Relaxed structures: C2/m Ga4GeO8(001) on Fdd2 Ba3P4(110)

4 cells of Ga4GeO8(001) on 1 of Ba3P4(110), with [010] along [001]; the film is strained by +2.8% and −3.6% in the plane and +0.4% along its normal. The learned potential PET-MAD placed the film on the substrate, for up to three pairs of terminations. DFT then relaxed up to 6 Å on each side of the interface, with the rest of the substrate held and the rest of the film rigid, and the same atoms of each slab alone.

The interface (24 Ba, 48 Ga, 12 Ge, 96 O and 32 P atoms), relaxed in r2SCAN+rVV10:
212
Lattice="6.1838 0 0 0 11.7431 0 0 0 60.48" pbc="T T F"
P 0.297 8.518 6.99
Ba 1.533 5.775 7.714
Ba 0.134 11.534 7.703
P 6.12 2.965 8.616
P 4.807 4.76 8.672
P 1.632 8.858 8.687
Ba 4.671 8.109 9.515
Ba 3.097 2.466 9.866
P 6.155 1.508 10.412
P 4.7 11.541 10.353
P 1.533 7.465 10.537
Ba 1.596 10.559 11.493
Ba 0.042 4.645 11.586
P 0.13 7.81 12.239
P 3.222 3.838 12.707
Ba 3.145 7.019 13.345
Ba 4.691 1.049 13.466
P 4.6 4.169 14.417
P 1.676 0.127 14.465
P 3.054 10.128 14.488
Ba 1.549 3.485 15.347
Ba 0.003 9.356 15.347
P 1.676 6.842 16.23
P 3.054 8.584 16.207
P 4.6 2.8 16.278
Ba 4.691 5.92 17.229
Ba 3.145 11.694 17.349
P 3.222 3.132 17.988
P 0.13 10.903 18.456
Ba 0.053 2.341 19.094
Ba 1.599 8.114 19.215
P 6.146 5.45 20.237
P 4.768 7.192 20.214
P 1.508 11.234 20.166
Ba 3.095 4.678 21.096
Ba 4.641 10.55 21.096
P 4.768 2.164 21.979
P 6.146 3.906 21.955
P 1.508 9.865 22.027
Ba 1.599 1.242 22.978
Ba 0.053 7.016 23.099
P 0.13 10.197 23.737
P 3.201 6.248 24.278
Ba 3.133 9.421 24.852
Ba 4.633 3.465 24.999
P 2.976 0.816 25.994
P 1.557 2.539 25.962
P 4.603 6.58 26.004
Ba 6.102 11.672 26.608
Ba 1.539 5.997 27.024
P 1.605 9.294 27.584
P 2.898 11.081 27.748
P 4.685 5.185 27.784
Ba 2.999 2.487 28.903
Ba 4.595 8.5 28.851
P 3.341 5.652 29.563
O 4.582 2.941 30.867
O 1.428 3.05 30.869
O 3.059 9.052 30.947
O 6.067 9.008 30.993
Ga 4.441 4.674 31.57
O 2.971 0.644 31.674
O 6.077 0.602 31.7
Ga 1.435 4.619 31.844
O 1.434 6.533 31.85
Ga 1.408 1.667 32.044
Ga 3.008 7.541 31.993
Ga 2.983 10.528 31.972
Ga 6.082 10.505 32.001
Ga 4.544 1.643 32.091
O 4.576 6.593 32.134
Ga 6.109 7.556 32.133
O 3 4.371 32.823
O 6.013 4.383 32.774
O 1.448 10.418 32.986
O 4.527 10.427 32.997
O 4.517 2.337 33.826
O 1.415 2.371 33.782
O 2.962 8.315 33.773
O 6.111 8.321 33.839
Ge 2.978 3.459 34.43
Ge 6.045 3.474 34.412
Ge 1.45 9.317 34.494
Ge 4.522 9.316 34.49
O 4.515 4.543 34.987
O 1.421 4.556 34.968
O 2.983 10.392 35.04
O 6.072 10.399 35.038
O 2.969 2.715 36.108
O 6.067 2.723 36.103
O 4.521 8.541 36.121
O 1.436 8.554 36.135
Ga 1.43 5.405 36.607
Ga 4.522 5.405 36.607
Ga 2.976 11.277 36.607
Ga 6.068 11.277 36.607
O 1.43 0.489 36.796
O 4.522 0.489 36.796
O 2.976 6.361 36.796
O 6.067 6.361 36.796
Ga 1.429 2.341 37.25
Ga 4.521 2.341 37.25
Ga 2.975 8.212 37.25
Ga 6.067 8.212 37.25
O 1.43 4.181 38.034
O 4.522 4.181 38.034
O 2.976 10.053 38.034
O 6.068 10.053 38.034
O 2.975 2.083 38.612
O 6.067 2.083 38.612
O 1.429 7.955 38.612
O 4.521 7.955 38.612
Ga 2.976 3.924 39.392
Ga 6.068 3.924 39.392
Ga 1.43 9.795 39.392
Ga 4.522 9.795 39.392
O 2.975 5.774 39.847
O 6.066 5.774 39.847
O 1.429 11.645 39.847
O 4.521 11.645 39.847
Ga 2.975 0.858 40.036
Ga 6.066 0.858 40.036
Ga 1.429 6.73 40.036
Ga 4.521 6.73 40.036
O 1.43 3.508 40.497
O 4.522 3.508 40.497
O 2.976 9.38 40.497
O 6.068 9.38 40.497
O 2.975 1.679 41.678
O 6.066 1.679 41.678
O 1.429 7.551 41.678
O 4.52 7.551 41.678
Ge 1.429 2.806 42.18
Ge 4.521 2.806 42.18
Ge 2.975 8.677 42.18
Ge 6.067 8.677 42.18
O 2.975 3.932 42.682
O 6.067 3.932 42.682
O 1.429 9.804 42.682
O 4.521 9.804 42.682
O 1.43 2.104 43.864
O 4.522 2.104 43.864
O 2.976 7.976 43.864
O 6.068 7.976 43.864
Ga 2.976 4.751 44.326
Ga 6.068 4.751 44.326
Ga 1.43 10.622 44.326
Ga 4.522 10.622 44.326
O 1.43 5.706 44.516
O 4.522 5.706 44.516
O 2.976 11.578 44.516
O 6.067 11.578 44.516
Ga 2.975 1.686 44.969
Ga 6.067 1.686 44.969
Ga 1.429 7.557 44.969
Ga 4.521 7.557 44.969
O 2.976 3.527 45.753
O 6.068 3.527 45.753
O 1.43 9.398 45.753
O 4.522 9.398 45.753
O 1.429 1.429 46.331
O 4.521 1.429 46.331
O 2.975 7.3 46.331
O 6.067 7.3 46.331
Ga 1.43 3.269 47.111
Ga 4.522 3.269 47.111
Ga 2.976 9.141 47.111
Ga 6.068 9.141 47.111
O 1.429 5.119 47.566
O 4.521 5.119 47.566
O 2.975 10.991 47.566
O 6.066 10.991 47.566
Ga 1.429 0.203 47.755
Ga 4.521 0.203 47.755
Ga 2.975 6.075 47.755
Ga 6.066 6.075 47.755
O 2.976 2.853 48.216
O 6.068 2.853 48.216
O 1.43 8.725 48.216
O 4.522 8.725 48.216
O 1.429 1.073 49.332
O 4.521 1.073 49.332
O 2.975 6.945 49.332
O 6.066 6.945 49.332
Ge 2.975 2.123 49.903
Ge 6.067 2.123 49.903
Ge 1.429 7.995 49.903
Ge 4.521 7.995 49.903
O 1.429 3.141 50.633
O 4.521 3.141 50.633
O 2.975 9.013 50.633
O 6.067 9.013 50.633
O 2.976 0.947 51.351
O 6.068 0.947 51.351
O 1.43 6.818 51.351
O 4.522 6.818 51.351
Ga 1.43 0.805 52.373
Ga 4.522 0.805 52.373
Ga 2.976 6.676 52.373
Ga 6.068 6.676 52.373
Ga 1.432 3.741 52.479
Ga 4.524 3.741 52.479
Ga 2.978 9.613 52.479
Ga 6.07 9.613 52.479
O 2.978 4.811 52.699
O 6.07 4.811 52.699
O 1.432 10.683 52.699
O 4.524 10.683 52.699
O 1.433 2.236 53.443
O 4.525 2.236 53.443
O 2.979 8.107 53.443
O 6.071 8.107 53.443

The strained slab of C2/m Ga4GeO8(001) alone (48 Ga, 12 Ge and 96 O atoms), relaxed in r2SCAN+rVV10:
156
Lattice="6.1838 0 0 0 11.7431 0 0 0 35.84" pbc="T T F"
O 1.412 3.381 6.658
O 4.504 3.381 6.658
O 2.958 9.252 6.658
O 6.05 9.252 6.658
O 2.958 0.795 7.394
O 6.05 0.795 7.394
O 1.412 6.667 7.393
O 4.504 6.666 7.393
Ga 1.412 1.866 7.606
Ga 4.504 1.866 7.607
Ga 2.958 7.737 7.606
Ga 6.05 7.737 7.606
Ga 1.412 4.809 7.733
Ga 4.504 4.809 7.733
Ga 2.958 10.68 7.733
Ga 6.05 10.68 7.733
O 2.958 4.664 8.763
O 6.05 4.664 8.764
O 1.412 10.536 8.763
O 4.504 10.536 8.763
O 1.411 2.458 9.45
O 4.503 2.458 9.451
O 2.957 8.33 9.45
O 6.05 8.331 9.45
Ge 2.957 3.457 10.194
Ge 6.049 3.457 10.194
Ge 1.412 9.329 10.194
Ge 4.503 9.329 10.194
O 1.411 4.496 10.796
O 4.503 4.495 10.796
O 2.958 10.367 10.796
O 6.049 10.367 10.796
O 2.958 2.653 11.84
O 6.05 2.653 11.84
O 1.412 8.525 11.84
O 4.504 8.525 11.84
Ga 1.412 5.401 12.353
Ga 4.504 5.401 12.353
Ga 2.958 11.273 12.353
Ga 6.05 11.273 12.353
O 1.412 0.485 12.543
O 4.504 0.485 12.543
O 2.958 6.356 12.543
O 6.05 6.356 12.543
Ga 1.412 2.336 12.996
Ga 4.504 2.336 12.996
Ga 2.958 8.208 12.996
Ga 6.05 8.208 12.996
O 1.412 4.177 13.78
O 4.504 4.177 13.78
O 2.958 10.049 13.78
O 6.05 10.049 13.78
O 2.958 2.079 14.358
O 6.05 2.079 14.358
O 1.412 7.951 14.358
O 4.504 7.951 14.358
Ga 2.958 3.919 15.138
Ga 6.05 3.919 15.138
Ga 1.412 9.791 15.138
Ga 4.504 9.791 15.138
O 2.957 5.769 15.593
O 6.049 5.769 15.593
O 1.411 11.641 15.593
O 4.503 11.641 15.593
Ga 2.957 0.854 15.782
Ga 6.049 0.854 15.782
Ga 1.411 6.725 15.782
Ga 4.503 6.725 15.782
O 1.412 3.503 16.243
O 4.504 3.503 16.243
O 2.958 9.375 16.243
O 6.05 9.375 16.243
O 2.957 1.675 17.424
O 6.049 1.675 17.424
O 1.411 7.546 17.424
O 4.503 7.546 17.424
Ge 1.411 2.801 17.927
Ge 4.503 2.801 17.927
Ge 2.957 8.673 17.927
Ge 6.049 8.673 17.927
O 2.957 3.928 18.428
O 6.049 3.928 18.428
O 1.411 9.799 18.428
O 4.503 9.799 18.428
O 1.412 2.1 19.61
O 4.504 2.1 19.61
O 2.958 7.971 19.61
O 6.05 7.971 19.61
Ga 2.958 4.746 20.072
Ga 6.05 4.746 20.072
Ga 1.412 10.618 20.072
Ga 4.504 10.618 20.072
O 1.412 5.702 20.262
O 4.504 5.702 20.262
O 2.958 11.573 20.262
O 6.05 11.573 20.262
Ga 2.958 1.681 20.715
Ga 6.05 1.681 20.715
Ga 1.412 7.553 20.715
Ga 4.504 7.553 20.715
O 2.958 3.522 21.499
O 6.05 3.522 21.499
O 1.412 9.394 21.499
O 4.504 9.394 21.499
O 1.412 1.424 22.077
O 4.504 1.424 22.077
O 2.958 7.296 22.077
O 6.05 7.296 22.077
Ga 1.412 3.264 22.858
Ga 4.504 3.264 22.858
Ga 2.958 9.136 22.858
Ga 6.05 9.136 22.858
O 1.411 5.114 23.312
O 4.503 5.114 23.312
O 2.957 10.986 23.312
O 6.049 10.986 23.312
Ga 1.411 0.199 23.502
Ga 4.503 0.199 23.502
Ga 2.957 6.071 23.502
Ga 6.049 6.071 23.502
O 2.958 2.849 23.962
O 6.05 2.849 23.962
O 1.412 8.72 23.962
O 4.504 8.72 23.962
O 1.411 1.069 25.079
O 4.503 1.069 25.079
O 2.957 6.94 25.079
O 6.049 6.94 25.079
Ge 2.957 2.119 25.649
Ge 6.049 2.119 25.649
Ge 1.411 7.99 25.649
Ge 4.503 7.99 25.649
O 1.412 3.137 26.379
O 4.504 3.137 26.379
O 2.958 9.008 26.379
O 6.05 9.008 26.379
O 2.958 0.942 27.097
O 6.05 0.942 27.097
O 1.412 6.814 27.097
O 4.504 6.814 27.097
Ga 1.412 0.8 28.12
Ga 4.504 0.8 28.12
Ga 2.958 6.672 28.12
Ga 6.05 6.672 28.12
Ga 1.414 3.737 28.225
Ga 4.506 3.737 28.225
Ga 2.96 9.608 28.225
Ga 6.052 9.608 28.225
O 2.96 4.807 28.445
O 6.052 4.807 28.445
O 1.414 10.678 28.445
O 4.506 10.678 28.445
O 1.415 2.231 29.189
O 4.508 2.231 29.189
O 2.962 8.103 29.189
O 6.053 8.103 29.189
